Relaxed point defects in Cu2Al2Se3S (C2)

Each is one defect in a periodic cell, named by the atoms that it adds and removes. Nearby atoms may have rearranged, and its site needn't be the most stable one. Unless it was free, the lattice is the bulk crystal's, which may come from another functional.

Si in place of one Al atom (Al11Cu12S6Se18Si, atomic moments summing to 0.7 μB), relaxed in HSE06:
48
Lattice="3.6268 -8.2794 4.9355 3.6268 8.2794 4.9355 -4.9298 0 9.8689" pbc="T T T"
Se 1.213 -1.474 3.696
Se 1.212 4.022 3.669
Cu -0.662 -0.019 4.245
Se 3.63 6.79 4.95
Se 3.617 1.243 4.958
Cu 1.827 -2.775 5.672
Cu 1.826 2.757 5.661
Se -0.037 1.282 6.202
Si 4.171 -5.704 6.787
Al 4.193 -0.123 6.827
Al 4.194 5.404 6.813
S 2.401 -1.39 7.416
S 2.404 4.138 7.408
S 2.31 -6.946 7.463
Al 0.548 -5.664 8.039
Al 0.611 -0.127 8.015
Al 0.609 5.393 8.012
Se -1.249 -1.477 8.632
Se 4.854 1.289 8.635
Se -1.237 4.029 8.634
Cu 2.971 -2.796 9.144
Cu -3.107 0.004 9.176
Cu 2.984 2.757 9.151
Se 1.159 -4.275 9.885
Se 1.196 1.25 9.877
Se 1.157 6.77 9.887
Cu -0.633 -2.777 10.601
Cu 5.441 -0.009 10.618
Cu -0.586 2.757 10.609
Se 3.582 -1.498 11.122
Se -2.416 1.271 11.126
Se 3.583 4.032 11.145
Al 1.727 -0.139 11.746
Al 1.728 -5.649 11.753
Al 1.73 5.395 11.752
S -0.055 -1.407 12.347
S -0.065 -6.904 12.356
S -0.064 4.145 12.357
Al -1.855 -5.627 12.936
Al -1.837 -0.142 12.952
Al -1.859 5.403 12.953
Se 2.318 1.265 13.58
Cu 0.533 -2.773 14.089
Cu 0.467 2.747 14.092
Se -1.289 -4.224 14.793
Cu 2.985 -0.01 15.548
Se 1.115 -1.479 16.073
Se 1.113 4.044 16.052

Si in place of one Al atom (Al11Cu12S6Se18Si, charge -1), relaxed in HSE06:
48
Lattice="3.6268 -8.2794 4.9355 3.6268 8.2794 4.9355 -4.9298 0 9.8689" pbc="T T T"
Si 0.872 1.797 3.117
Se 1.214 -1.515 3.657
Cu -0.667 -0.006 4.188
Se 3.695 -4.38 5.039
Cu 1.966 -2.841 5.583
Cu 1.831 2.795 5.585
Se -0.059 1.3 6.217
Al 4.2 -0.108 6.799
Al 4.195 5.39 6.772
S 2.335 -6.896 7.339
S 2.385 -1.371 7.357
S 2.398 4.142 7.398
Al 0.602 -5.633 7.985
Al 0.606 -0.124 8.007
Al 0.604 5.399 7.991
Se 4.796 -4.139 8.58
Se -1.275 -1.453 8.618
Se 4.84 1.323 8.582
Se -1.274 4.089 8.613
Cu 2.905 -2.713 9.148
Cu -3.128 0.047 9.161
Cu 2.975 2.77 9.159
Se 1.159 -4.269 9.87
Se 1.165 1.265 9.871
Se 1.15 6.778 9.872
Cu 5.458 -0.002 10.524
Cu -0.646 -2.767 10.581
Cu -0.643 2.765 10.556
Se 3.591 -1.457 11.116
Se -2.53 1.347 11.129
Se 3.6 4.083 11.122
Al 1.726 -0.116 11.739
Al 1.726 5.405 11.735
Al 1.704 -5.632 11.766
S -0.093 -6.874 12.33
S -0.049 -1.39 12.321
S -0.072 4.145 12.317
Al -1.857 -0.13 12.876
Al -1.862 5.415 12.897
Al -1.835 -5.521 13.007
Se 2.362 1.301 13.545
Cu 0.346 -2.817 14.072
Cu 0.486 2.761 14.064
Se -1.279 1.243 14.778
Se -1.295 6.784 14.778
Cu 2.976 0.013 15.524
Se 1.112 -1.465 16.014
Se 1.112 4.039 16.024

One interstitial F atom (Al12Cu12FS6Se18, charge +1), loosely relaxed in r2SCAN:
49
Lattice="3.6268 -8.2794 4.9355 3.6268 8.2794 4.9355 -4.9298 0 9.8689" pbc="T T T"
Se 1.273 -1.519 3.599
F -0.859 1.037 3.664
Se 1.169 4.016 3.681
Cu -0.412 -0.534 4.901
Cu 1.757 -2.681 5.646
Cu 1.843 2.749 5.644
Se 0.033 1.302 6.323
Al 4.279 -5.518 6.665
Al 4.155 -0.147 6.749
Al 4.177 5.379 6.729
S 2.271 -6.645 6.905
S 2.387 -1.413 7.418
S 2.386 4.133 7.36
Al 0.5 -5.52 7.943
Al 0.595 5.398 7.974
Al 0.608 -0.157 8.096
Se 4.786 1.333 8.531
Se -1.292 -1.499 8.64
Se -1.283 4.058 8.592
Cu 2.977 -2.762 9.146
Cu -3.135 -0.021 9.102
Cu 2.929 2.786 9.098
Se 1.184 -4.254 9.843
Se 1.174 1.308 9.894
Se 1.067 6.764 9.9
Cu 5.413 0.045 10.433
Cu -0.617 -2.779 10.587
Cu -0.657 2.773 10.557
Se -2.509 1.291 11.041
Se 3.524 4.114 11.038
Se 3.61 -1.452 11.084
Al 1.71 -5.663 11.72
Al 1.745 -0.101 11.723
Al 1.636 5.387 11.755
S -0.087 -6.917 12.326
S -0.056 -1.368 12.282
S -0.122 4.081 12.339
Al -1.866 -5.609 12.876
Al -1.841 -0.088 12.883
Al -1.899 5.38 12.911
Se 2.391 1.29 13.555
Cu 0.505 -2.728 14.004
Cu 0.501 2.722 14.049
Se -1.332 -4.15 14.717
Se -1.312 1.275 14.769
Se -1.33 6.806 14.753
Cu 2.924 0.018 15.544
Se 1.098 -1.489 16.014
Se 1.125 4.046 15.975

One interstitial F atom (Al32Cu32FS16Se48, charge -1), loosely relaxed in r2SCAN:
129
Lattice="-14.6484 0 4.9323 -9.7186 -11.0392 -4.9366 9.7186 -11.0392 4.9366" pbc="T T T"
Cu -11.515 -11.061 -4.21
Se -7.351 -9.817 -3.694
Al -9.17 -8.41 -3.065
S -4.859 -12.429 -2.462
S -10.954 -9.697 -2.468
S -4.915 -6.936 -2.434
Al -6.677 -11.186 -1.855
Al -12.738 -8.409 -1.878
Al -6.659 -5.637 -1.871
Se -8.529 -12.556 -1.208
Se -14.557 -9.817 -1.248
Se -8.53 -6.992 -1.245
Cu -4.279 -13.797 -0.728
Cu -10.375 -11.061 -0.727
Cu -4.293 -8.275 -0.715
Se -0.024 -18.049 0.009
Se -6.083 -15.265 -0.006
Se -12.161 -12.565 0.002
Se -0.009 -12.517 -0.001
Se -6.1 -9.757 -0.015
Se -18.272 -9.744 -0.006
Se -12.158 -7.01 -0.018
Se 0.004 -7.001 0.011
Se -6.099 -4.229 -0.006
Se -0.024 -1.526 -0.012
Cu -7.877 -19.316 0.712
Cu -13.978 -16.563 0.72
Cu -1.796 -16.554 0.738
Cu -20.068 -13.798 0.735
Cu -13.948 -11.08 0.744
Cu -1.798 -11.027 0.727
Cu -7.892 -8.278 0.725
Cu -13.924 -5.499 0.734
Cu -1.809 -5.488 0.667
Cu -7.889 -2.76 0.726
Cu -7.939 -13.869 0.773
Cu -20.186 -8.345 0.759
Se -3.656 -18.026 1.24
Se 2.422 -15.258 1.231
Se -15.856 -12.504 1.228
Se -3.665 -12.496 1.232
Se -9.756 -9.748 1.228
Se 2.427 -9.744 1.239
Se -15.729 -7 1.237
Se -3.662 -6.977 1.228
Se -9.761 -4.227 1.231
Se 2.428 -4.227 1.24
Se -3.657 -1.513 1.201
Se -9.723 -15.384 1.37
Al -5.51 -0.147 1.85
Al -5.527 -16.672 1.863
Al -11.565 -13.981 1.867
Al 0.564 -13.91 1.868
Al -17.723 -11.137 1.854
Al -5.537 -11.143 1.855
Al -11.626 -8.402 1.861
Al 0.563 -8.386 1.877
Al -5.534 -5.631 1.855
Al -11.625 -2.868 1.873
Al 0.543 -2.894 1.875
S -7.269 -17.971 2.427
S -7.329 -12.41 2.43
S -13.428 -15.185 2.454
S -1.234 -15.181 2.468
S 4.86 -12.411 2.505
S -13.412 -9.68 2.465
S -1.234 -9.666 2.468
S -7.328 -6.911 2.464
S 4.859 -6.911 2.471
S -1.235 -4.191 2.467
S -13.407 -4.143 2.477
S -7.329 -1.39 2.46
Al -15.21 -13.909 3.052
Al -3.032 -13.91 3.063
Al -9.126 -11.16 3.061
Al 3.069 -11.143 3.076
Al -15.195 -8.384 3.062
Al -3.032 -8.386 3.054
Al -9.123 -5.636 3.059
Al 3.065 -5.631 3.075
Al -15.273 -2.941 3.059
Al -3.015 -2.893 3.054
Al -9.112 -0.097 3.072
Al -9.035 -16.782 3.385
Se -17.109 -4.351 3.556
Se -11.101 -18.049 3.694
Se -17.072 -15.27 3.696
Se -4.889 -15.258 3.7
Se -11.02 -12.481 3.666
Se 1.199 -12.499 3.699
Se -17.073 -9.738 3.691
Se -4.894 -9.747 3.692
Se 7.288 -9.75 3.703
Se -10.986 -6.993 3.694
Se 1.194 -6.979 3.704
Se -4.898 -4.229 3.691
Se -10.977 -1.469 3.701
Cu -6.626 -19.363 4.179
Cu -0.655 -16.552 4.199
Cu -12.891 -16.54 4.197
Cu 5.488 -13.869 4.162
Cu -6.67 -13.689 4.186
Cu -12.863 -11.027 4.213
Cu -0.653 -11.025 4.211
Cu -6.753 -8.28 4.203
Cu 5.439 -8.274 4.212
Cu -12.841 -5.522 4.211
Cu -6.752 -2.755 4.199
Cu -0.645 -5.485 4.268
F -8.556 -17.714 4.931
Se -8.556 -14.971 4.93
Se -2.455 -12.516 4.929
Se -8.556 -9.761 4.93
Se 3.636 -9.758 4.943
Se -2.468 -7 4.917
Se -8.557 -4.242 4.931
Cu -10.434 -13.692 5.684
Cu -4.238 -11.028 5.655
Cu -10.348 -8.282 5.666
Se -6.097 -12.476 6.198
Se -0.041 -9.734 6.173
Se -6.13 -6.99 6.169
Al -8.081 -16.781 6.478
Al -7.992 -11.159 6.802
Al -1.922 -8.383 6.802
Al -7.994 -5.637 6.804
S -3.705 -9.679 7.402
Al -5.492 -8.402 8.002
Cu -3.154 -11.08 9.123

One interstitial F atom (Al32Cu32FS16Se48, atomic moments summing to 0.9 μB), relaxed in r2SCAN:
129
Lattice="-14.6484 0 4.9323 -9.7186 -11.0392 -4.9366 9.7186 -11.0392 4.9366" pbc="T T T"
Se -7.42 -9.63 -3.649
Al -15.214 -11.1 -3.031
Al -9.45 -8.28 -2.967
S -4.887 -12.395 -2.479
S -10.951 -9.961 -2.468
Al -6.693 -11.096 -1.911
Al -6.63 -5.635 -1.857
Se -14.485 -9.639 -1.291
Se -8.481 -12.545 -1.239
Se -8.444 -6.971 -1.157
Cu -4.308 -13.768 -0.746
Cu -4.285 -8.282 -0.726
Cu -10.352 -11.153 -0.649
Se -6.102 -15.265 -0.014
Se -12.221 -12.537 0.017
Se -0.005 -12.526 0.005
Se -6.089 -9.76 0.001
Se -18.277 -9.728 -0.006
Se -6.084 -4.224 0.008
Se -12.204 -6.975 0.095
Cu -1.834 -16.527 0.638
Cu -1.819 -0.109 0.647
Cu -7.888 -19.319 0.727
Cu -13.987 -16.563 0.727
Cu -20.076 -13.782 0.728
Cu -7.887 -13.808 0.746
Cu -13.996 -10.974 0.666
Cu -1.796 -11.042 0.731
Cu -20.122 -8.306 0.749
Cu -14.006 -5.512 0.748
Cu -1.796 -5.521 0.732
Cu -7.864 -2.73 0.747
Cu -7.867 -8.298 0.775
Se -3.745 -18.011 1.152
Se -9.763 -15.269 1.235
Se 2.427 -15.277 1.238
Se -15.844 -12.471 1.216
Se -3.663 -12.513 1.236
Se -9.761 -9.752 1.242
Se 2.423 -9.752 1.241
Se -15.859 -6.994 1.23
Se -3.667 -6.985 1.237
Se -3.703 -1.501 1.23
Se -9.738 -4.176 1.279
Al -5.557 -16.677 1.854
Al -11.632 -13.925 1.873
Al 0.552 -13.937 1.872
Al -5.532 -11.163 1.861
Al -17.728 -11.14 1.855
Al -11.639 -8.406 1.892
Al 0.557 -8.396 1.867
Al -17.716 -5.639 1.864
Al -5.534 -5.632 1.871
Al -11.627 -2.851 1.888
Al 0.559 -2.882 1.864
F -1.235 -18.335 2.464
S -7.337 -17.958 2.47
S -13.426 -15.193 2.462
S -1.233 -15.221 2.468
S -7.324 -12.438 2.474
S -13.428 -9.694 2.48
S -1.234 -9.675 2.468
S -19.499 -6.919 2.462
S -7.322 -6.906 2.492
S -13.407 -4.155 2.47
S -1.236 -4.156 2.469
S -7.302 -1.357 2.479
Al -2.735 -19.319 2.966
Al -15.207 -13.89 3.042
Al -9.12 -16.678 3.065
Al -3.019 -13.936 3.062
Al -9.12 -11.162 3.064
Al 3.063 -11.164 3.072
Al -15.212 -8.398 3.061
Al -3.026 -8.394 3.064
Al -9.118 -5.628 3.077
Al 3.064 -5.631 3.06
Al -15.202 -2.888 3.054
Al -3.031 -2.88 3.065
Al -9.11 -0.102 3.072
Se -17.097 -15.218 3.649
Se -10.975 -18.037 3.695
Se -4.893 -15.28 3.693
Se -10.988 -12.512 3.7
Se 1.195 -12.517 3.697
Se -17.077 -9.75 3.697
Se -4.889 -9.754 3.692
Se -10.974 -6.993 3.71
Se 1.198 -6.988 3.694
Se -17.072 -4.232 3.693
Se -4.897 -4.23 3.703
Se -10.993 -1.432 3.712
Cu -6.698 -19.347 4.182
Cu -12.814 -16.553 4.183
Cu -6.742 -13.809 4.207
Cu 5.432 -13.808 4.19
Cu -12.847 -11.051 4.218
Cu -0.656 -11.043 4.207
Cu -6.748 -8.294 4.207
Cu 5.413 -8.3 4.16
Cu -12.833 -5.526 4.205
Cu -0.658 -5.522 4.206
Cu -6.746 -2.745 4.204
Cu -12.825 -22.01 4.271
Cu -0.62 -16.53 4.298
Se -14.629 -18.011 4.833
Se -8.558 -15.276 4.931
Se -2.462 -12.525 4.927
Se -8.556 -9.765 4.931
Se 3.619 -9.761 4.93
Se -14.649 -6.997 4.929
Se -2.468 -6.996 4.933
Se -8.559 -4.217 4.933
Se -14.614 -1.5 4.907
Cu -10.358 -13.808 5.665
Cu -4.255 -11.051 5.652
Cu -10.353 -8.295 5.661
Se -6.127 -12.511 6.166
Se -0.04 -9.748 6.167
Se -6.142 -6.989 6.154
Se -12.22 -4.228 6.161
Al -7.995 -11.163 6.801
Al -1.908 -8.4 6.802
Al -8.002 -5.632 6.787
S -9.792 -12.436 7.394
S -3.691 -9.694 7.39
S -9.797 -6.909 7.376
Al -5.477 -8.403 7.973
Se -7.353 -9.752 8.622

One interstitial Cl atom (Al12ClCu12S6Se18, charge +1), loosely relaxed in r2SCAN:
49
Lattice="3.6268 -8.2794 4.9355 3.6268 8.2794 4.9355 -4.9298 0 9.8689" pbc="T T T"
Se 1.244 -1.471 3.718
Se 1.461 3.957 3.798
Cu -0.629 -0.031 4.222
Cu 1.818 -2.951 5.485
Cu 1.922 2.678 5.765
Se -0.047 1.339 6.143
Al 4.131 -5.59 6.836
Al 4.237 -0.005 6.778
Al 4.21 5.416 6.792
S 2.409 -7.05 7.382
Cl 2.413 -3.953 7.422
S 2.408 -1.103 7.358
S 2.414 4.163 7.395
Al 0.69 -5.59 7.948
Al 0.594 -0.009 7.991
Al 0.619 5.415 8.004
Se -1.22 -1.456 8.597
Se 4.867 1.333 8.638
Se -1.224 4.056 8.676
Cu 2.909 2.682 9.028
Cu -3.067 0.001 9.156
Cu 3.043 -3.049 9.379
Se 1.153 6.855 9.84
Se 1.102 1.334 9.891
Se 1.011 -4.273 10.056
Cu 5.46 -0.046 10.548
Cu -0.708 -2.698 10.611
Cu -0.69 2.766 10.671
Se 3.388 3.971 10.982
Se 3.588 -1.483 11.071
Se -2.538 1.308 11.12
Al 1.721 -0.083 11.711
Al 1.702 5.457 11.699
Al 1.717 -5.667 11.834
S -0.057 -6.983 12.336
S -0.053 -1.363 12.325
S -0.049 4.173 12.324
Al -1.828 -5.66 12.837
Al -1.823 -0.074 12.936
Al -1.797 5.46 12.951
Se 2.434 1.302 13.528
Cu 0.596 -2.697 14.045
Cu 0.598 2.775 13.98
Se -1.135 -4.259 14.618
Se -1.199 1.345 14.754
Se -1.248 6.847 14.817
Cu 2.971 0.008 15.5
Se 1.116 4.054 15.986
Se 1.125 -1.453 16.055

One interstitial Cl atom (Al32ClCu32S16Se48, charge -1), relaxed in r2SCAN:
129
Lattice="-14.6484 0 4.9323 -9.7186 -11.0392 -4.9366 9.7186 -11.0392 4.9366" pbc="T T T"
Se -7.034 -9.627 -3.569
S -4.854 -6.928 -2.452
S -11.053 -9.593 -2.271
Al -6.617 -11.19 -1.862
Al -6.687 -5.688 -1.875
Al -12.819 -8.341 -1.789
Se -8.528 -12.533 -1.315
Se -8.543 -7.068 -1.309
Se -14.647 -9.766 -1.226
Cu -4.278 -13.816 -0.703
Cu -10.37 -11.089 -0.705
Cu -4.295 -8.325 -0.729
Cl -0.015 -21.056 0.006
Se -6.107 -15.268 0
Se -12.201 -12.537 -0.021
Se -0.001 -12.542 0
Se -18.233 -9.804 -0.029
Se -6.096 -9.798 0.023
Se -12.191 -6.965 0.049
Se 0 -7.023 -0.001
Se -6.105 -4.278 -0.01
Cu -19.898 -8.191 0.647
Cu -14.022 -16.6 0.728
Cu -20.064 -13.849 0.744
Cu -7.898 -13.755 0.685
Cu -13.989 -11.057 0.728
Cu -1.793 -11.064 0.734
Cu -7.892 -8.282 0.692
Cu -14.02 -5.553 0.69
Cu -1.821 -5.567 0.728
Cu -7.882 -2.794 0.73
Cu -2.291 -21.673 0.849
Cu -7.879 -19.32 0.751
Cu -1.822 -16.515 0.753
Se 2.436 -15.271 1.248
Se -9.743 -15.248 1.227
Se -15.851 -12.53 1.232
Se -9.753 -9.765 1.229
Se 2.422 -9.771 1.244
Se -15.869 -7.015 1.23
Se -3.686 -7.032 1.231
Se -9.752 -4.255 1.247
Se -3.671 -1.5 1.214
Se -3.684 -17.994 1.275
Se -3.659 -12.523 1.257
Se 2.468 -4.312 1.263
Al 0.518 -19.531 1.705
Al -11.635 -13.923 1.845
Al -17.744 -5.668 1.843
Al -5.548 -16.645 1.876
Al 0.557 -13.938 1.872
Al -17.717 -11.182 1.864
Al -5.535 -11.176 1.887
Al -11.623 -8.418 1.867
Al 0.558 -8.415 1.874
Al -5.547 -5.671 1.864
Al 0.546 -3.05 1.872
Al -11.63 -2.913 1.882
Al -5.53 -0.153 1.88
S -13.422 -15.2 2.432
S -13.382 -4.259 2.421
S -7.327 -17.939 2.469
S -1.232 -15.202 2.506
S -19.488 -12.48 2.472
S -7.328 -12.457 2.469
S 4.833 -12.48 2.465
S -13.42 -9.696 2.468
S -1.235 -9.695 2.471
S -7.326 -6.96 2.469
S -1.271 -4.258 2.512
S -7.327 -1.431 2.469
Al -9.121 -11.174 3.048
Al -9.108 -16.645 3.058
Al -15.214 -13.938 3.062
Al -3.02 -13.924 3.088
Al 3.061 -11.183 3.069
Al -15.213 -8.415 3.06
Al -3.034 -8.419 3.067
Al -9.107 -5.67 3.069
Al 3.09 -5.67 3.091
Al -15.198 -3.049 3.06
Al -3.023 -2.912 3.051
Al -9.124 -0.153 3.054
Al -15.177 -19.533 3.23
Se 7.019 -9.628 3.572
Se -10.967 -17.998 3.662
Se -17.087 -15.276 3.687
Se -4.912 -15.249 3.707
Se -10.992 -12.525 3.677
Se 1.197 -12.535 3.702
Se -17.075 -9.775 3.692
Se -4.899 -9.771 3.708
Se -10.967 -7.034 3.704
Se 1.216 -7.02 3.706
Se -17.117 -4.313 3.673
Se -4.899 -4.257 3.685
Se -10.983 -1.5 3.718
Cu -12.361 -21.68 4.101
Cu -6.76 -19.317 4.191
Cu -0.61 -16.601 4.212
Cu -12.81 -16.509 4.186
Cu 5.428 -13.848 4.195
Cu -12.842 -11.061 4.209
Cu -0.647 -11.055 4.214
Cu -6.74 -8.278 4.249
Cu -12.814 -5.561 4.212
Cu -0.621 -5.551 4.245
Cu -6.752 -2.792 4.211
Cu -6.739 -13.752 4.256
Cu 5.255 -8.184 4.299
Se -14.645 -17.879 4.929
Se -8.544 -15.268 4.931
Se -8.552 -9.796 4.909
Se -2.458 -6.964 4.883
Se -8.545 -4.278 4.941
Se -14.635 -1.866 4.929
Se -2.449 -12.538 4.953
Se 3.581 -9.804 4.961
Cu -10.356 -13.817 5.643
Cu -4.264 -11.088 5.652
Cu -10.341 -8.326 5.668
Se -0.008 -9.762 6.162
Se -6.104 -7.062 6.244
Se -6.124 -12.528 6.25
Al -1.838 -8.34 6.725
Al -8.039 -11.189 6.796
Al -7.966 -5.689 6.807
S -3.6 -9.595 7.222
S -9.799 -6.928 7.388

One interstitial Cl atom (Al32ClCu32S16Se48, atomic moments summing to 0.9 μB), relaxed in r2SCAN:
129
Lattice="-14.6484 0 4.9323 -9.7186 -11.0392 -4.9366 9.7186 -11.0392 4.9366" pbc="T T T"
Cu -11.512 -11.092 -4.225
Se -7.356 -9.712 -3.714
Al -9.264 -8.33 -3.037
S -10.957 -9.791 -2.469
Al -6.69 -11.132 -1.909
Al -12.647 -8.326 -1.906
Al -6.606 -5.595 -1.858
Se -14.567 -9.709 -1.263
Se -8.518 -12.521 -1.242
Se -8.207 -7.167 -1.125
Cu -4.301 -13.774 -0.749
Cu -10.376 -11.092 -0.705
Cu -4.304 -8.261 -0.749
Cu -10.179 -6.097 -0.226
Se -6.115 -15.246 -0.024
Se -12.211 -12.52 0.002
Se -6.089 -9.777 -0.014
Se -18.29 -9.742 -0.028
Se -6.076 -4.208 0.012
Se -12.337 -7.112 0.241
Cu -1.854 -16.656 0.587
Cu -7.887 -19.299 0.736
Cu -13.986 -16.564 0.715
Cu -20.088 -13.793 0.718
Cu -7.912 -13.798 0.738
Cu -14.01 -11.02 0.692
Cu -1.812 -11.009 0.697
Cu -20.1 -8.3 0.741
Cu -1.803 -5.531 0.73
Cu -7.884 -2.756 0.719
Cu -14.043 -5.478 0.755
Cu -7.85 -8.4 0.921
Se -3.858 -18.098 1.119
Se -9.776 -15.269 1.224
Se -15.877 -12.496 1.211
Se -3.719 -12.436 1.185
Se 2.433 -9.74 1.249
Se -15.867 -6.996 1.216
Se -3.683 -6.986 1.223
Se -9.752 -4.253 1.22
Se -3.679 -1.473 1.229
Se 2.366 -15.266 1.252
Se -9.783 -9.797 1.272
Al -5.579 -16.649 1.838
Al 0.556 -13.775 1.819
Al -17.742 -11.139 1.84
Al -17.711 -5.632 1.848
Al -11.644 -2.881 1.83
Al -11.638 -13.915 1.86
Al -5.572 -11.141 1.86
Al 0.553 -8.393 1.864
Al -5.533 -5.626 1.87
Al 0.545 -2.872 1.86
Al -5.522 -0.097 1.881
Al -11.655 -8.5 2.012
S -1.298 -14.853 2.289
S -13.435 -15.184 2.446
S -19.535 -12.414 2.438
S -19.499 -6.895 2.435
S -7.346 -17.937 2.471
S -7.328 -12.453 2.474
S 4.844 -12.449 2.467
S -13.47 -9.741 2.512
S -1.245 -9.667 2.452
S -7.321 -6.892 2.513
S -13.417 -4.152 2.477
S -1.245 -4.153 2.456
S -7.331 -1.38 2.451
Cl -1.194 -17.708 2.564
Al -15.203 -13.88 3.047
Al -3.066 -13.781 3.025
Al -9.126 -0.105 3.046
Al -9.136 -16.67 3.059
Al -9.122 -11.2 3.088
Al 3.071 -11.151 3.075
Al -15.229 -8.398 3.056
Al -3.041 -8.394 3.052
Al -9.13 -5.637 3.086
Al 3.051 -5.619 3.055
Al -15.214 -2.879 3.06
Al -3.032 -2.87 3.059
Se -10.984 -18.034 3.692
Se -4.848 -15.272 3.665
Se -17.094 -15.243 3.667
Se -10.983 -12.549 3.715
Se 1.204 -12.475 3.706
Se -4.904 -9.751 3.691
Se -17.113 -9.729 3.67
Se 1.196 -6.984 3.691
Se -17.073 -4.239 3.69
Se -4.897 -4.221 3.696
Se -10.98 -1.484 3.662
Se -10.977 -7.003 3.75
Cu 5.395 -8.36 4.087
Cu -6.731 -19.339 4.179
Cu -12.798 -16.526 4.172
Cu -6.719 -13.847 4.19
Cu 5.458 -13.798 4.202
Cu -12.78 -11.04 4.227
Cu -0.654 -11.009 4.204
Cu -6.761 -8.312 4.206
Cu -12.835 -5.535 4.21
Cu -0.659 -5.518 4.194
Cu -6.747 -2.746 4.183
Se -14.567 -18.083 4.747
Se -8.559 -15.273 4.922
Se -2.474 -12.474 4.939
Se -14.638 -12.428 4.861
Se -8.56 -9.784 4.938
Se 3.609 -9.763 4.936
Se -14.656 -7.001 4.923
Se -2.474 -6.995 4.918
Se -8.564 -4.213 4.926
Se -14.635 -1.484 4.912
Cu -10.375 -13.855 5.692
Cu -4.293 -11.056 5.652
Cu -10.329 -8.305 5.695
Se -6.146 -6.986 6.131
Se -6.141 -12.534 6.154
Se -0.038 -9.725 6.159
Se -12.235 -4.22 6.155
Al -8.005 -11.189 6.8
Al -1.913 -8.388 6.79
Al -8.003 -5.632 6.774
S -3.678 -9.712 7.364
S -9.799 -6.887 7.381
Al -5.485 -8.451 7.9
Se -7.348 -9.776 8.611
Cu -3.091 -11.036 9.149

One interstitial N atom (Al12Cu12NS6Se18, charge -3), loosely relaxed in r2SCAN:
49
Lattice="3.6268 -8.2794 4.9355 3.6268 8.2794 4.9355 -4.9298 0 9.8689" pbc="T T T"
Se 1.433 4.186 3.518
Se 1.26 -1.4 3.739
Cu -0.481 0.223 4.148
Se 3.553 -4.237 4.997
Se 3.586 1.27 5.037
Se 3.509 6.926 5.086
Cu 1.842 3.035 5.613
Cu 1.782 -2.71 5.713
Se 0.047 1.439 6.163
Al 4.239 -0.21 6.829
Al 4.058 5.524 6.836
Al 4.186 -5.574 6.88
S 2.362 -6.802 7.386
S 2.421 -1.415 7.469
S 2.284 4.222 7.528
Al 0.534 -5.564 7.886
Al 0.597 -0.086 7.96
Se -1.246 -1.42 8.51
Se 4.807 1.207 8.677
Al 0.412 5.227 8.685
Cu 2.995 2.745 9.106
Cu 3.107 -2.789 9.22
Cu -3.178 -0.086 9.215
Se 1.101 -4.211 9.741
Se 1.157 1.294 9.833
Se 1.389 7.116 9.863
Cu -0.769 2.807 10.357
N 0.067 4.615 10.435
Cu -0.72 -2.692 10.506
Cu 5.32 -0.07 10.8
Se 3.514 4.118 11.049
Se -2.493 1.343 11.103
Se -2.513 -4.181 11.331
Se 3.534 -1.598 11.326
Al 1.555 -5.766 11.501
Al 1.409 5.273 11.583
Al 1.737 -0.145 11.678
Al -1.329 4.77 11.707
S -0.165 -7 12.342
S -0.128 -1.328 12.263
Al -1.892 -5.677 13.032
Al -1.846 -0.04 12.952
Se 1.972 -4.306 13.219
S 0.132 4.567 13.326
Se 2.34 1.321 13.485
Cu 0.351 -2.727 14.016
Cu 0.539 2.623 14.367
Cu 3.055 0.037 15.413
Se 1.186 -1.466 15.893

One interstitial N atom (Al12Cu12NS6Se18, charge +1), loosely relaxed in r2SCAN:
49
Lattice="3.6268 -8.2794 4.9355 3.6268 8.2794 4.9355 -4.9298 0 9.8689" pbc="T T T"
Se 1.114 -1.494 3.722
Se 1.162 4.043 3.695
Cu -0.467 0.272 4.128
Se 3.605 1.192 4.949
Se 3.595 -4.148 4.957
Se 3.582 6.765 4.954
Cu 1.816 2.695 5.592
Cu 1.761 -2.751 5.714
Se -0.065 1.317 6.225
Al 4.207 -5.595 6.755
Al 4.175 -0.169 6.841
Al 4.128 5.358 6.808
S 2.384 -6.84 7.3
S 2.398 3.992 7.369
S 2.377 -1.437 7.459
Al 0.594 -5.598 7.991
Al 0.546 -0.2 8.019
Al 0.67 5.211 8.203
Se -1.386 -1.539 8.459
Se 4.802 1.235 8.67
Se -1.311 3.978 8.686
Cu -3.174 -0.065 9.147
Cu 2.926 2.675 9.144
Cu 2.958 -2.745 9.241
Se 1.044 7.651 9.693
Se 1.122 -4.232 9.88
Se 1.134 1.188 9.891
N 1.142 5.85 9.877
Cu -0.71 -2.727 10.487
Cu 5.384 -0.079 10.644
Cu -0.666 2.665 10.619
Se -2.548 1.229 11.105
Se 3.56 3.996 11.079
Se 3.617 -1.588 11.273
Al 1.593 5.249 11.566
Al 1.647 -5.611 11.765
Al 1.719 -0.212 11.758
S -0.119 -1.449 12.296
S -0.13 4.004 12.379
S -0.142 -6.824 12.483
Al -1.903 -0.176 12.93
Al -1.956 -5.579 13.017
Al -1.871 5.352 12.961
Se 2.317 1.32 13.562
Cu 0.504 -2.742 14.059
Cu 0.441 2.723 14.167
Cu 2.784 0.231 15.681
Se 1.156 -1.496 16.049
Se 1.099 4.057 16.071
